AuNiF6 (P3)

This crystal was derived from AuNiF6 (R-3; itself a constructed crystal) by rearranging the Ni and Au atoms into a pattern of space group P3.

How was it computed?
r2SCAN: meta-GGA DFT (our DFT code), gave the structure
HISS: hybrid DFT (our DFT code), at the r2SCAN geometry

Computing times, on virtual CPUs of a shared AMD EPYC server
Method | k-points | One run
r2SCAN (our DFT code) | 7×7×3 | 3.9 min on 2 CPUs
r2SCAN (GPAW) | 7×7×3 | not given
MS0 (VASP) | 7×7×3 | not given
r2SCAN+rVV10 (our DFT code) | 7×7×3 | 5.2 min on 4 CPUs
HISS (our DFT code) | 7×7×3 | 4 min on 16 CPUs
One run is the wall time to compute the 24-atom cell from scratch, at fixed geometry with those k-points, plus any analysis of its bands, orbitals and charges, which differs between methods.

r2SCAN tends to overstate a metal's moments. HISS tends to make a metal's bands too wide and its moments too large, so a GGA is often nearer to measurement. HISS is a doubly range-separated hybrid on PBE, with exact exchange only at middle range. The density of states is a broadened average over interpolated bands, and can be 20% or more from the value at the Fermi level itself. Bulk AuNiF6 (P3 order) was computed with parallel spins. At its relaxed geometry under PBEsol, one antiparallel start ends within 15 meV per magnetic atom, so the true order is left open. That test may not hold for r2SCAN, which finds much larger moments.

Where are the atoms?
The crystal is trigonal, P3 (No. 143), with a = 4.993 Å, c = 13.944 Å. Its sites are F 3d (0.6506, 0.0217, 0.5706), 3d (0.3480, 0.3221, 0.9329), 3d (0.3024, 0.3221, 0.2593), 3d (0.3409, 0.0417, 0.4167), 3d (0.0283, 0.3336, 0.7493), 3d (0.3579, 0.0102, 0.0938); Ni 1c (2/3, 1/3, 0.0126), 1a (0, 0, 0.3431), 1c (2/3, 1/3, 0.4905); Au 1b (1/3, 2/3, 0.6559), 1a (0, 0, 0.8459), 1b (1/3, 2/3, 0.1766).

What does the calculation predict?
Method | Formation energy (eV/atom) | Spin moment per atom (μB) | Volume per atom (Å³) | Density of states within 0.4 eV of E_F (states/eV per atom)
r2SCAN | −1.483 | 0.16 | 12.54 | 0.29
HISS | n/a | 0.21 | n/a | 0.13

It has no band gap in r2SCAN, and the states at the Fermi level are mainly F p, Au d and Ni d. It has none in HISS either. Local-orbital PBEsol in the program SIESTA disagrees on the density of states within 0.4 eV of E_F, giving 0.51 states/eV per atom. The machine-learned potential PET-OMat-S disagrees on the volume per atom, giving 13.86 Å³. The hybrid HSE06 in our DFT code has no result, as its electronic state failed the program's own checks.

What is known of its stability?
At 0 K, the machine-learned potential PET-OMat-S finds no imaginary vibration at the zone centre. In r2SCAN another ordering, of space group R-3, lies 6 meV/atom lower.